Relaxed structures from a DFT study of a free-standing (110) film of 6 cation layers cut from tetragonal (P42/nmc) Hf0.5Zr0.5O2; indexed on a 3.6 × 3.6 × 5.2 Å cell, Hf and Zr in alternate planes, at +1.5% biaxial strain, bare

They can include metastable forms, forms that only their symmetry keeps from distorting, and reference structures, such as a clean host or a free molecule. Many lattices were held, and may come from another functional. Learned potentials proposed many of the starting structures, and made any amorphous part.

A bulk crystal (Hf0.5Zr0.5O2), relaxed in r2SCAN+rVV10 with the lattice of the film's plane held:
{"group": "C222", "cell": {"a": 5.031, "b": 5.138, "c": 5.258}, "sites": [["Hf", "2d", 0, 0, 0.5], ["O", "4k", 0.25, 0.25, 0.3074], ["O", "4k", 0.25, 0.25, 0.804], ["Zr", "2b", 0, 0.5, 0]]}

A film (6 Hf, 24 O and 6 Zr atoms), relaxed in r2SCAN+rVV10:
36
Lattice="5.1384 0 0 0 5.2583 0 0 0 29.1" pbc="T T F"
O 4.964 1.546 6.989
O 2.116 4.229 7.355
Zr 3.727 0.25 7.872
Hf 0.965 2.804 8.152
O 2.496 1.586 8.614
O 4.517 3.923 9.029
O 4.871 1.229 9.544
O 1.696 3.519 10.083
Hf 3.393 2.387 10.446
Zr 0.516 5.008 10.812
O 2.185 0.918 11.175
O 4.065 3.902 11.758
O 4.506 1.375 12.101
O 1.237 4.353 12.733
Zr 2.947 0.239 13.05
Hf 0.051 2.854 13.45
O 1.756 1.739 13.767
O 3.631 3.969 14.401
O 4.087 1.298 14.699
O 0.824 3.527 15.333
Hf 2.528 2.413 15.65
Zr 4.77 5.028 16.05
O 1.342 0.913 16.367
O 3.211 3.892 16.999
O 3.653 1.365 17.341
O 0.394 4.349 17.925
Zr 2.063 0.258 18.288
Hf 4.324 2.88 18.654
O 0.883 1.748 19.017
O 2.846 4.037 19.556
O 3.201 1.343 20.071
O 0.083 3.68 20.486
Hf 1.614 2.462 20.948
Zr 3.991 5.016 21.228
O 0.463 1.037 21.745
O 2.753 3.72 22.111

A film (6 Hf, 24 O and 6 Zr atoms), relaxed in r2SCAN+rVV10 with its symmetry held:
36
Lattice="5.1384 0 0 0 5.2583 0 0 0 28.6" pbc="T T F"
O 1.278 1.349 7.003
O 3.86 3.909 7.003
Zr 2.569 0 7.826
Hf 0 2.629 8.017
O 3.85 1.204 8.858
O 1.289 4.055 8.858
O 1.193 1.489 9.528
O 3.945 3.769 9.528
Zr 0 0 10.511
Hf 2.569 2.629 10.47
O 3.874 1.563 11.603
O 1.264 3.695 11.603
O 1.211 1.005 11.947
O 3.928 4.253 11.947
Hf 0 2.629 12.98
Zr 2.569 0 13.088
O 3.854 1.056 14.3
O 1.285 1.69 14.3
O 3.854 3.568 14.3
O 1.285 4.202 14.3
Zr 0 0 15.512
Hf 2.569 2.629 15.62
O 1.359 1.005 16.653
O 3.78 4.253 16.653
O 3.833 1.563 16.997
O 1.305 3.695 16.997
Zr 2.569 0 18.089
Hf 0 2.629 18.13
O 1.376 1.489 19.072
O 3.763 3.769 19.072
O 3.858 1.204 19.742
O 1.28 4.055 19.742
Hf 2.569 2.629 20.583
Zr 0 0 20.774
O 1.291 1.349 21.597
O 3.847 3.909 21.597

A film (6 Hf, 24 O and 6 Zr atoms), relaxed in r2SCAN+rVV10:
36
Lattice="5.1384 0 0 0 5.2583 0 0 0 29" pbc="T T F"
O 0.789 1.536 7.021
O 3.48 4.113 7.222
Zr 2.017 0.244 7.896
Hf 4.7 2.82 8.1
O 3.412 1.39 8.797
O 1.046 4.003 8.937
O 0.976 1.257 9.593
O 3.818 3.695 9.891
Hf 2.503 2.261 10.558
Zr 0.11 4.931 10.756
O 3.982 1.329 11.653
O 1.443 3.586 11.701
O 1.391 0.925 12.007
O 4.215 4.036 12.433
Zr 2.857 0.119 13.199
Hf 0.245 2.447 13.159
O 2.109 1.99 14.088
O 4.54 0.818 14.244
O 1.971 4.445 14.757
O 4.678 3.273 14.912
Hf 2.814 2.816 15.841
Zr 0.288 5.145 15.802
O 1.648 1.226 16.567
O 3.961 4.337 16.994
O 4.015 1.675 17.298
O 1.414 3.934 17.347
Zr 2.681 0.33 18.244
Hf 5.073 3.001 18.442
O 1.252 1.568 19.108
O 3.546 4.005 19.408
O 3.62 1.261 20.062
O 0.846 3.875 20.202
Hf 2.137 2.446 20.898
Zr 4.592 5.022 21.104
O 0.917 1.152 21.778
O 3.363 3.73 21.979
